Relaxed surfaces of LaO2 (C2/m)

Miller indices refer to the conventional cell with roughly a = 6.9 Å, b = 4.0 Å, c = 6.5 Å, beta = 97.1°. A slab's termination, or an adsorbate's site, needn't be the most stable one. Unless it was free, the lattice is the bulk crystal's, which may come from another functional.

A (201) slab (10 La and 20 O atoms), relaxed in r2SCAN:
30
Lattice="4.1258 0 0 -2.0629 7.9026 0 0 0 28.9465" pbc="T T F"
O 0 2.52 8.005
La 2.063 3.619 8.464
O 0 5.328 8.604
O 0 6.775 8.957
La 0 0.535 9.199
O 2.063 1.597 9.775
O 2.063 4.397 10.667
La 0 5.538 11.182
O 2.063 7.174 11.414
O 0 0.705 11.792
La 2.063 2.379 12.038
O 0 3.477 12.573
O 0 6.29 13.523
La 2.063 7.371 14.095
O 2.063 1.147 14.268
O 2.063 2.573 14.679
La 0 4.252 14.851
O 2.063 5.332 15.424
O 0 0.243 16.373
La 2.063 1.341 16.909
O 0 3.015 17.155
O 0 4.448 17.532
La 2.063 6.084 17.765
O 0 7.226 18.279
O 2.063 2.123 19.172
La 0 3.186 19.748
O 2.063 4.848 19.99
O 2.063 6.294 20.343
La 2.063 0.102 20.483
O 0 1.2 20.941
